Relaxed structures from a DFT study of a vacancy of Pb paired with a vacancy of O at the head-to-tail 90° domain wall on (101) in tetragonal PbTiO3

They can include metastable forms and reference structures, such as a clean host or a free molecule. Learned potentials proposed many of the starting structures, and made any amorphous part.

The defect with the wall at one place (O155Pb51Ti52), relaxed in r2SCAN+rVV10:
258
Lattice="5.7218 7.7498 0 -5.7218 7.7498 0 3.587 -0.0001 37.0891" pbc="T T T"
O -4.173 5.813 0.413
O 1.545 5.812 0.412
O -4.173 9.689 0.413
O 1.545 9.69 0.412
O -1.309 1.938 0.474
O -1.307 5.811 0.472
O -1.307 9.691 0.472
O -1.309 13.564 0.474
O 0.147 3.876 1.841
O 0.146 7.751 1.838
O 5.87 7.751 1.841
O 0.147 11.626 1.841
Ti -0.054 1.939 2.076
Ti -0.054 5.814 2.075
Ti -0.054 9.688 2.075
Ti -0.054 13.562 2.076
Pb 2.703 3.874 2.194
Pb -3.019 7.75 2.193
Pb 2.703 7.75 2.196
Pb 2.703 11.627 2.194
O 1.493 1.938 3.269
O -1.364 5.813 3.285
O 1.493 5.814 3.268
O 4.358 5.814 3.287
O -1.364 9.688 3.285
O 1.493 9.687 3.268
O 4.358 9.688 3.287
O 1.493 13.563 3.269
O 2.81 3.876 4.69
O -2.911 7.75 4.69
O 2.81 7.75 4.69
O 2.81 11.625 4.69
Ti -3.175 5.813 4.938
Ti 2.547 5.813 4.938
Ti -3.175 9.688 4.938
Ti 2.547 9.688 4.938
Pb -0.436 3.875 5.035
Pb -0.436 7.75 5.035
Pb 5.286 7.75 5.035
Pb -0.436 11.625 5.035
O 1.249 1.938 6.133
O -1.607 5.813 6.125
O 1.248 5.813 6.133
O 4.115 5.813 6.126
O -1.607 9.688 6.125
O 1.248 9.688 6.133
O 4.115 9.688 6.126
O 1.249 13.563 6.133
O -0.301 3.875 7.555
O -0.301 7.75 7.555
O 5.421 7.75 7.555
O -0.301 11.625 7.555
Ti -0.573 1.938 7.796
Ti -0.573 5.813 7.795
Ti -0.572 9.688 7.795
Ti -0.573 13.563 7.796
Pb 2.163 3.875 7.901
Pb -3.558 7.75 7.901
Pb 2.164 7.75 7.901
Pb 2.163 11.625 7.901
O 1.005 1.938 8.982
O -1.871 5.813 8.992
O 1.005 5.813 8.982
O 3.851 5.813 8.992
O -1.871 9.688 8.992
O 1.005 9.688 8.982
O 3.851 9.688 8.992
O 1.005 13.563 8.982
O 2.304 3.875 10.414
O -3.417 7.75 10.413
O 2.304 7.75 10.413
O 2.304 11.625 10.414
Ti 2.048 1.938 10.654
Ti 2.048 5.813 10.654
Ti 2.048 9.688 10.654
Ti 2.048 13.563 10.654
Pb -0.943 3.874 10.753
Pb -0.943 7.75 10.752
Pb 4.778 7.75 10.754
Pb -0.943 11.626 10.753
O -2.104 5.813 11.835
O 3.617 5.813 11.837
O -2.104 9.688 11.835
O 3.617 9.687 11.837
O 0.741 1.937 11.853
O 0.74 5.813 11.853
O 0.74 9.688 11.853
O 0.741 13.563 11.853
O -0.791 3.875 13.249
O -0.791 11.625 13.249
O -0.793 7.75 13.251
O 4.929 7.75 13.252
Ti -0.979 5.812 13.508
Ti 4.742 5.812 13.51
Ti -0.979 9.688 13.508
Ti 4.742 9.688 13.51
Pb 1.763 3.876 13.578
Pb -3.959 7.75 13.578
Pb 1.765 7.75 13.578
Pb 1.763 11.624 13.578
O 0.531 1.937 14.661
O -2.34 5.81 14.714
O 0.531 5.812 14.659
O 3.382 5.81 14.717
O -2.34 9.691 14.714
O 0.531 9.688 14.659
O 3.382 9.691 14.716
O 0.531 13.563 14.661
O 1.913 3.874 16.089
O -3.803 7.75 16.078
O 1.919 7.75 16.08
O 1.913 11.626 16.089
Ti 2.118 1.938 16.32
Ti 2.118 5.813 16.325
Ti 2.118 9.687 16.325
Ti 2.118 13.563 16.32
Pb -0.631 3.878 16.425
Pb -0.626 7.75 16.424
Pb 5.092 7.75 16.434
Pb -0.631 11.622 16.425
O 0.56 1.924 17.514
O -2.297 5.812 17.529
O 0.559 5.82 17.505
O 3.422 5.816 17.537
O -2.297 9.688 17.529
O 0.559 9.681 17.506
O 3.422 9.685 17.537
O 0.56 13.576 17.514
O -0.777 3.873 18.906
O -0.786 7.75 18.936
O -0.777 11.628 18.906
O 4.92 7.75 18.961
Ti -0.546 5.811 19.16
Ti 5.182 5.801 19.163
Ti -0.546 9.69 19.16
Ti 5.182 9.7 19.163
Pb 2.448 3.879 19.302
Pb -3.255 7.75 19.267
Pb 2.452 7.75 19.299
Pb 2.448 11.622 19.301
O 0.741 1.942 20.388
O -2.101 5.781 20.362
O 0.744 5.775 20.367
O 3.616 5.769 20.366
O -2.101 9.719 20.363
O 0.744 9.725 20.367
O 3.616 9.731 20.365
O 0.742 13.559 20.387
O -3.393 7.75 21.697
O 2.356 7.75 21.755
O 2.281 3.849 21.858
O 2.281 11.652 21.857
Pb 5.557 7.751 21.966
Ti 2.569 1.918 22.059
Pb -0.152 3.978 22.084
Ti 2.624 5.825 22.083
Pb -0.15 7.751 22.133
Ti 2.624 9.676 22.082
Pb -0.152 11.524 22.083
Ti 2.569 13.583 22.058
O -1.826 5.829 23.199
O 1.022 5.846 23.183
O 3.945 5.886 23.237
O 3.945 9.616 23.236
O -1.826 9.671 23.199
O 1.022 9.655 23.183
O 6.713 6.049 23.3
O 6.713 9.45 23.301
O -0.162 3.924 24.624
O -0.247 7.751 24.617
O -0.163 11.577 24.623
Ti 5.776 5.593 24.925
Ti 0.007 5.879 24.933
Ti 0.006 9.623 24.932
Ti 5.776 9.908 24.926
Pb 2.953 3.857 25.112
Pb -2.794 7.751 25.122
Pb 2.869 7.751 25.113
Pb 2.953 11.645 25.111
O 1.413 2.026 26.047
O -1.516 5.796 26.05
O 1.367 5.87 26.048
O 4.295 5.971 26.022
O 4.296 9.53 26.021
O 1.367 9.632 26.047
O -1.516 9.705 26.05
O 1.413 13.474 26.046
O 3.006 3.934 27.447
O 3.007 11.568 27.447
O -2.698 7.751 27.512
O 2.906 7.751 27.524
Ti 3.127 1.898 27.822
Ti 3.255 5.842 27.823
Ti 3.255 9.659 27.823
Ti 3.128 13.604 27.822
Pb 0.435 3.883 27.985
Pb 0.414 7.751 27.976
Pb 0.435 11.619 27.984
O -1.219 5.815 28.937
O -1.219 9.686 28.937
O 1.705 2.077 29.023
O 1.668 5.805 28.974
O 4.528 5.781 29.007
O 1.668 9.697 28.973
O 4.527 9.721 29.007
O 1.705 13.425 29.022
O 0.291 3.904 30.401
O 0.325 7.751 30.379
O 0.291 11.598 30.401
O 6.069 7.751 30.502
Ti 6.304 5.866 30.604
Ti 6.304 9.636 30.605
Ti 0.582 5.806 30.667
Pb 3.603 7.751 30.744
Ti 0.582 9.696 30.667
Pb 3.553 3.865 30.759
Pb -2.178 7.751 30.78
Pb 3.553 11.637 30.759
O 1.86 1.943 31.837
O -0.999 5.839 31.833
O 4.712 5.796 31.825
O -0.999 9.663 31.833
O 4.712 9.706 31.826
O 1.86 13.558 31.837
O 1.879 5.81 31.855
O 1.879 9.692 31.854
O 3.409 7.751 33.25
O 3.402 3.867 33.261
O -2.337 7.751 33.254
O 3.402 11.635 33.261
Ti 3.647 1.938 33.508
Ti 3.654 5.812 33.487
Ti 3.654 9.69 33.487
Ti 3.647 13.564 33.508
Pb 0.92 3.857 33.594
Pb 0.928 7.751 33.612
Pb 6.635 7.751 33.58
Pb 0.92 11.644 33.594
O 2.075 1.937 34.684
O -0.771 5.819 34.704
O 2.078 5.814 34.681
O 4.954 5.811 34.695
O -0.771 9.682 34.704
O 2.078 9.688 34.681
O 4.954 9.69 34.695
O 2.075 13.564 34.684
O 0.74 3.874 36.09
O 0.744 7.751 36.093
O 6.459 7.751 36.096
O 0.74 11.627 36.09
Ti 0.933 5.809 36.346
Ti 0.933 9.692 36.346
Pb 3.921 3.879 36.422
Ti 6.651 5.817 36.351
Pb -1.798 7.751 36.428
Pb 3.919 7.751 36.418
Ti 6.651 9.684 36.351
Pb 3.921 11.623 36.422

The defect with the wall at one place (O155Pb51Ti52), relaxed in r2SCAN+rVV10:
258
Lattice="5.7218 7.7498 0 -5.7218 7.7498 0 2.1353 -0.0001 37.0891" pbc="T T T"
O 1.133 1.937 0.394
O -1.718 5.81 0.449
O 1.133 5.813 0.391
O 4.004 5.81 0.447
O -1.718 9.691 0.449
O 1.133 9.688 0.391
O 4.004 9.691 0.447
O 1.133 13.563 0.394
O -0.249 3.875 1.821
O -0.255 7.75 1.812
O 5.467 7.75 1.811
O -0.249 11.626 1.821
Ti -0.455 1.938 2.052
Ti -0.455 5.814 2.057
Ti -0.455 9.687 2.057
Ti -0.456 13.563 2.052
Pb 2.294 3.878 2.157
Pb -3.429 7.75 2.167
Pb 2.288 7.751 2.155
Pb 2.294 11.623 2.157
O 1.103 1.924 3.247
O 1.105 5.82 3.238
O 1.105 9.681 3.238
O 1.103 13.577 3.247
O -1.758 5.817 3.27
O 3.96 5.812 3.262
O -1.758 9.684 3.27
O 3.96 9.689 3.262
O 2.441 3.873 4.639
O 2.441 11.628 4.639
O -3.257 7.75 4.694
O 2.45 7.751 4.668
Ti -3.519 5.801 4.896
Ti 2.211 5.811 4.892
Ti -3.519 9.7 4.896
Ti 2.21 9.69 4.892
Pb -0.785 3.88 5.035
Pb -0.789 7.75 5.032
Pb 4.919 7.751 5
Pb -0.785 11.621 5.035
O 0.922 1.943 6.12
O -1.953 5.77 6.1
O 0.92 5.776 6.1
O 3.766 5.781 6.095
O -1.953 9.731 6.1
O 0.92 9.725 6.1
O 3.766 9.72 6.095
O 0.921 13.558 6.12
O 5.056 7.751 7.43
O -0.692 7.751 7.488
O -0.618 3.85 7.591
O -0.619 11.651 7.591
Pb -3.894 7.751 7.699
Ti -0.905 1.919 7.791
Pb 1.815 3.98 7.815
Ti -0.962 5.826 7.817
Ti -0.962 9.675 7.817
Pb 1.814 11.522 7.815
Ti -0.905 13.582 7.791
Pb 1.814 7.751 7.866
O 0.642 5.846 8.917
O 3.489 5.83 8.931
O 0.641 9.655 8.917
O 3.489 9.672 8.931
O 0.673 1.702 9.033
O -2.282 5.887 8.972
O -2.282 9.613 8.972
O 0.673 13.799 9.033
O 1.915 7.751 10.349
O 1.83 3.924 10.356
O 1.83 11.577 10.356
Ti 1.617 2.158 10.656
Ti 1.663 5.879 10.665
Ti 1.663 9.622 10.665
Ti 1.617 13.344 10.656
Pb -1.282 3.856 10.844
Pb -1.2 7.751 10.847
Pb -1.282 11.646 10.845
Pb 4.465 7.751 10.853
O 0.258 2.025 11.778
O 3.186 5.796 11.783
O 0.304 5.87 11.781
O -2.625 5.969 11.756
O -2.625 9.533 11.756
O 0.304 9.631 11.781
O 3.187 9.706 11.782
O 0.258 13.476 11.778
O -1.333 3.933 13.18
O 4.37 7.751 13.244
O -1.334 11.568 13.18
O -1.235 7.751 13.258
Ti -1.582 5.842 13.556
Ti 4.268 5.854 13.554
Ti 4.268 9.648 13.554
Ti -1.583 9.659 13.556
Pb 1.238 3.883 13.716
Pb 1.259 7.751 13.708
Pb 1.238 11.618 13.716
O -2.854 5.78 14.741
O 0.005 5.805 14.707
O 2.893 5.816 14.67
O -2.854 9.721 14.741
O 0.005 9.696 14.707
O 2.893 9.686 14.67
O -0.03 2.076 14.755
O -0.031 13.426 14.755
O 1.384 3.904 16.133
O 1.349 7.751 16.112
O 1.384 11.598 16.133
O -4.394 7.751 16.235
Ti 1.093 1.886 16.337
Ti 1.093 13.616 16.336
Ti 1.092 5.806 16.4
Ti 1.092 9.696 16.4
Pb -1.879 3.864 16.491
Pb -1.928 7.75 16.478
Pb 3.852 7.751 16.512
Pb -1.879 11.637 16.492
O -0.185 1.943 17.57
O -3.037 5.795 17.559
O -0.204 5.809 17.588
O 2.674 5.838 17.566
O -3.037 9.706 17.559
O -0.204 9.692 17.588
O 2.674 9.663 17.566
O -0.185 13.559 17.57
O -1.726 3.866 18.994
O -1.733 7.751 18.983
O 4.012 7.751 18.986
O -1.726 11.635 18.994
Ti -1.978 5.811 19.22
Ti 3.751 5.814 19.241
Ti -1.978 9.69 19.22
Ti 3.751 9.688 19.241
Pb 0.756 3.857 19.327
Pb 0.748 7.75 19.346
Pb 6.484 7.751 19.312
Pb 0.756 11.645 19.327
O 2.444 1.941 20.428
O -0.403 5.814 20.415
O 2.446 5.819 20.437
O 5.322 5.815 20.417
O -0.403 9.688 20.415
O 2.446 9.682 20.437
O 5.322 9.687 20.417
O 2.444 13.561 20.428
O 0.935 3.874 21.823
O 0.932 7.751 21.826
O 6.66 7.751 21.829
O 0.936 11.627 21.823
Ti 0.747 1.934 22.084
Ti 0.744 5.809 22.08
Ti 0.744 9.692 22.08
Ti 0.747 13.567 22.084
Pb 3.478 3.873 22.156
Pb -2.242 7.75 22.152
Pb 3.475 7.75 22.162
Pb 3.478 11.628 22.156
O 2.265 1.94 23.234
O 2.261 5.813 23.236
O 2.261 9.688 23.236
O 2.265 13.561 23.234
O -0.604 5.81 23.295
O 5.12 5.814 23.297
O -0.604 9.691 23.295
O 5.12 9.687 23.297
O 3.663 3.876 24.664
O -2.058 7.75 24.661
O 3.663 7.75 24.664
O 3.663 11.625 24.664
Ti -1.857 5.813 24.898
Ti 3.865 5.812 24.898
Ti -1.857 9.687 24.898
Ti 3.865 9.689 24.898
Pb 1.109 3.877 25.017
Pb 1.108 7.75 25.015
Pb 6.83 7.75 25.018
Pb 1.109 11.624 25.017
O 2.317 1.937 26.091
O -0.547 5.813 26.108
O 2.317 5.813 26.092
O 5.174 5.813 26.11
O -0.548 9.688 26.108
O 2.317 9.688 26.092
O 5.174 9.688 26.11
O 2.317 13.563 26.091
O 0.999 3.875 27.512
O 0.999 7.75 27.513
O 6.721 7.75 27.513
O 0.999 11.625 27.512
Ti 1.261 1.938 27.76
Ti 1.262 5.813 27.761
Ti 1.262 9.687 27.76
Ti 1.261 13.562 27.76
Pb 4.245 3.875 27.858
Pb -1.477 7.75 27.858
Pb 4.245 7.75 27.858
Pb 4.245 11.625 27.858
O -0.307 5.813 28.948
O 5.415 5.813 28.948
O -0.307 9.688 28.948
O 5.415 9.688 28.948
O 2.56 1.938 28.956
O 2.56 5.813 28.956
O 2.56 9.688 28.956
O 2.56 13.563 28.956
O 4.107 3.875 30.377
O -1.615 7.75 30.377
O 4.107 7.75 30.377
O 4.107 11.625 30.377
Ti -1.344 5.813 30.618
Ti 4.378 5.813 30.617
Ti -1.344 9.688 30.618
Ti 4.378 9.688 30.617
Pb 1.642 3.875 30.724
Pb 1.642 7.75 30.724
Pb 7.363 7.75 30.724
Pb 1.642 11.625 30.724
O 2.8 1.938 31.804
O -0.046 5.813 31.815
O 2.8 5.813 31.804
O 5.676 5.813 31.814
O -0.046 9.688 31.815
O 2.8 9.688 31.804
O 5.676 9.688 31.814
O 2.8 13.563 31.804
O 1.499 3.875 33.235
O 1.499 7.75 33.235
O 7.22 7.75 33.235
O 1.499 11.625 33.235
Ti 1.754 1.938 33.476
Ti 1.754 5.813 33.476
Ti 1.754 9.688 33.476
Ti 1.754 13.563 33.476
Pb 4.745 3.875 33.575
Pb -0.977 7.75 33.576
Pb 4.745 7.75 33.574
Pb 4.745 11.626 33.575
O 3.061 1.937 34.676
O 0.185 5.813 34.658
O 3.061 5.813 34.675
O 5.906 5.812 34.657
O 0.185 9.687 34.658
O 3.061 9.688 34.675
O 5.906 9.688 34.657
O 3.061 13.563 34.676
O 4.591 3.875 36.071
O -1.128 7.75 36.074
O 4.593 7.75 36.072
O 4.591 11.626 36.071
Ti -0.943 5.813 36.332
Ti 4.779 5.813 36.329
Ti -0.943 9.688 36.332
Ti 4.779 9.688 36.329
Pb 2.036 3.877 36.399
Pb 2.034 7.75 36.399
Pb 7.758 7.75 36.399
Pb 2.036 11.624 36.399

The defect with the wall at one place (O155Pb51Ti52), relaxed in r2SCAN+rVV10 with forces of up to 0.13 eV/Å left:
258
Lattice="5.7218 7.7498 0 -5.7218 7.7498 0 3.587 -0.0001 37.0891" pbc="T T T"
O -4.224 5.813 0.403
O 1.498 5.813 0.404
O -4.224 9.688 0.403
O 1.498 9.688 0.404
O -1.358 1.939 0.464
O -1.358 5.813 0.464
O -1.358 9.688 0.464
O -1.358 13.562 0.464
O 0.099 3.876 1.833
O 0.097 7.751 1.833
O 5.82 7.751 1.832
O 0.098 11.625 1.833
Ti -0.105 1.938 2.065
Ti -0.105 5.813 2.067
Ti -0.105 9.688 2.067
Ti -0.105 13.563 2.065
Pb 2.65 3.877 2.183
Pb -3.072 7.751 2.182
Pb 2.649 7.751 2.184
Pb 2.65 11.624 2.183
O 1.445 1.938 3.258
O -1.413 5.812 3.279
O 1.444 5.815 3.26
O 4.31 5.813 3.279
O -1.413 9.689 3.279
O 1.444 9.687 3.26
O 4.31 9.689 3.279
O 1.445 13.564 3.258
O 2.759 3.876 4.681
O -2.961 7.751 4.683
O 2.762 7.751 4.685
O 2.759 11.625 4.681
Ti -3.224 5.813 4.926
Ti 2.497 5.814 4.93
Ti -3.224 9.689 4.925
Ti 2.497 9.688 4.93
Pb -0.489 3.875 5.027
Pb -0.488 7.751 5.028
Pb 5.233 7.751 5.028
Pb -0.489 11.627 5.027
O 1.198 1.94 6.121
O -1.659 5.811 6.12
O 1.198 5.816 6.126
O 4.063 5.81 6.12
O -1.659 9.691 6.12
O 1.198 9.686 6.126
O 4.063 9.692 6.12
O 1.198 13.562 6.121
O -0.359 7.751 7.544
O 5.364 7.751 7.544
O -0.354 3.878 7.554
O -0.354 11.624 7.553
Ti -0.626 1.939 7.795
Ti -0.629 5.814 7.792
Ti -0.628 9.688 7.792
Ti -0.626 13.562 7.794
Pb 2.11 3.872 7.881
Pb -3.615 7.751 7.875
Pb 2.106 7.751 7.888
Pb 2.11 11.629 7.882
O 0.955 1.933 8.966
O -1.933 5.813 8.985
O 0.952 5.826 8.979
O 3.794 5.82 8.991
O -1.933 9.689 8.984
O 0.952 9.676 8.979
O 3.794 9.681 8.991
O 0.955 13.569 8.966
O 2.258 3.88 10.385
O -3.46 7.751 10.407
O 2.273 7.751 10.44
O 2.258 11.621 10.385
Ti 2.046 1.936 10.629
Ti 2.031 5.799 10.631
Ti 2.031 9.703 10.632
Ti 2.046 13.566 10.629
Pb 4.769 7.751 10.733
Pb -0.954 3.878 10.773
Pb -0.969 7.75 10.753
Pb -0.954 11.624 10.772
O 0.726 1.977 11.835
O -2.143 5.786 11.826
O 3.589 5.788 11.829
O -2.143 9.716 11.826
O 3.589 9.714 11.829
O 0.726 13.525 11.835
O 0.722 5.802 11.852
O 0.721 9.7 11.852
O -0.817 7.751 13.171
O 4.903 7.751 13.178
O -0.799 3.883 13.291
O -0.799 11.619 13.29
Pb 1.793 7.75 13.377
Pb 1.789 3.725 13.483
Ti -0.91 5.821 13.543
Ti 4.728 5.845 13.523
Ti -0.909 9.68 13.543
Ti 4.728 9.655 13.524
Pb 1.788 11.774 13.484
Pb -3.888 7.75 13.571
O 0.527 1.922 14.61
O 0.527 13.579 14.609
O -2.341 5.844 14.661
O 0.581 5.971 14.706
O 3.329 5.99 14.706
O 0.581 9.533 14.705
O 3.33 9.509 14.707
O -2.341 9.657 14.66
O 1.98 3.824 16.032
O -3.769 7.751 16.036
O 1.98 11.678 16.033
Ti 2.131 5.592 16.282
Ti 2.133 9.909 16.284
Ti 2.142 1.872 16.356
Ti 2.142 13.629 16.356
Pb -0.655 3.824 16.544
Pb -0.701 7.751 16.523
Pb -0.655 11.677 16.544
Pb 5.044 7.75 16.57
O 3.498 5.771 17.41
O 3.499 9.731 17.412
O 0.627 1.949 17.48
O -2.235 5.853 17.492
O 0.689 5.921 17.456
O -2.234 9.649 17.492
O 0.689 9.58 17.456
O 0.626 13.553 17.48
O -0.61 3.907 18.874
O 5.161 7.751 18.936
O -0.61 11.595 18.873
O -0.671 7.751 18.954
Ti -0.333 5.837 19.238
Ti -0.332 9.665 19.238
Ti 5.281 5.857 19.264
Ti 5.28 9.644 19.264
Pb 2.588 3.891 19.394
Pb -3.147 7.751 19.396
Pb 2.588 11.61 19.394
O 0.922 1.934 20.379
O 3.84 5.693 20.447
O -1.92 5.801 20.396
O 0.932 5.772 20.428
O -1.92 9.701 20.395
O 0.932 9.73 20.428
O 3.84 9.809 20.448
O 0.922 13.567 20.379
O 2.432 3.853 21.826
O -3.253 7.751 21.809
O 2.432 11.648 21.826
O 2.475 7.75 21.933
Ti 2.726 5.866 22.032
Ti 2.725 9.634 22.033
Ti 2.726 1.95 22.086
Ti 2.726 13.551 22.086
Pb -0.025 3.87 22.189
Pb 0.019 7.75 22.167
Pb 5.692 7.75 22.216
Pb -0.025 11.631 22.189
O 1.146 1.915 23.263
O -1.705 5.805 23.28
O 1.13 5.792 23.251
O 3.997 5.812 23.268
O -1.705 9.696 23.28
O 1.13 9.709 23.251
O 3.997 9.689 23.268
O 1.146 13.586 23.263
O -0.177 3.866 24.692
O -0.171 7.75 24.675
O 5.533 7.75 24.685
O -0.177 11.635 24.691
Ti 0.09 5.812 24.913
Ti 5.808 5.812 24.936
Ti 0.09 9.688 24.913
Ti 5.808 9.688 24.936
Pb 3.068 3.894 25.026
Pb -2.647 7.75 25.041
Pb 3.063 7.75 25.013
Pb 3.068 11.606 25.025
O 1.381 1.933 26.131
O -1.491 5.814 26.113
O 1.381 5.812 26.117
O 4.23 5.815 26.118
O -1.491 9.686 26.113
O 1.382 9.688 26.117
O 4.23 9.686 26.118
O 1.381 13.567 26.131
O 2.905 3.877 27.539
O -2.815 7.75 27.541
O 2.903 7.75 27.546
O 2.905 11.623 27.539
Ti 3.172 1.941 27.772
Ti 3.17 5.816 27.779
Ti 3.17 9.684 27.779
Ti 3.172 13.559 27.772
Pb 0.432 3.878 27.887
Pb 0.431 7.75 27.883
Pb 6.157 7.75 27.892
Pb 0.432 11.622 27.887
O 1.59 1.939 28.97
O -1.26 5.81 28.979
O 1.587 5.811 28.967
O 4.461 5.813 28.983
O -1.26 9.69 28.979
O 1.587 9.689 28.967
O 4.461 9.687 28.983
O 1.59 13.562 28.97
O 0.266 3.875 30.395
O 0.266 7.75 30.391
O 5.989 7.75 30.396
O 0.266 11.625 30.395
Ti 0.529 5.813 30.632
Ti 6.253 5.812 30.632
Ti 0.529 9.687 30.632
Ti 6.253 9.688 30.632
Pb 3.516 3.875 30.737
Pb -2.207 7.75 30.734
Pb 3.517 7.75 30.739
Pb 3.516 11.625 30.737
O 1.825 1.938 31.833
O -1.052 5.814 31.822
O 1.824 5.813 31.832
O 4.671 5.813 31.824
O -1.052 9.687 31.822
O 1.824 9.687 31.832
O 4.671 9.687 31.824
O 1.826 13.562 31.833
O 3.347 3.875 33.248
O -2.375 7.75 33.248
O 3.347 7.75 33.249
O 3.347 11.625 33.248
Ti 3.599 1.938 33.485
Ti 3.6 5.813 33.485
Ti 3.6 9.688 33.485
Ti 3.599 13.563 33.485
Pb 0.872 3.876 33.587
Pb 0.872 7.75 33.588
Pb 6.593 7.75 33.587
Pb 0.872 11.625 33.587
O 2.023 1.938 34.672
O -0.824 5.813 34.691
O 2.023 5.812 34.672
O 4.898 5.812 34.693
O -0.824 9.687 34.691
O 2.023 9.688 34.672
O 4.898 9.688 34.693
O 2.023 13.562 34.672
O 0.689 3.875 36.083
O 0.69 7.75 36.082
O 6.412 7.75 36.083
O 0.689 11.625 36.083
Ti 0.881 5.813 36.339
Ti 6.602 5.813 36.339
Ti 0.881 9.688 36.339
Ti 6.602 9.688 36.339
Pb 3.872 3.875 36.41
Pb -1.85 7.751 36.409
Pb 3.872 7.75 36.41
Pb 3.872 11.626 36.41
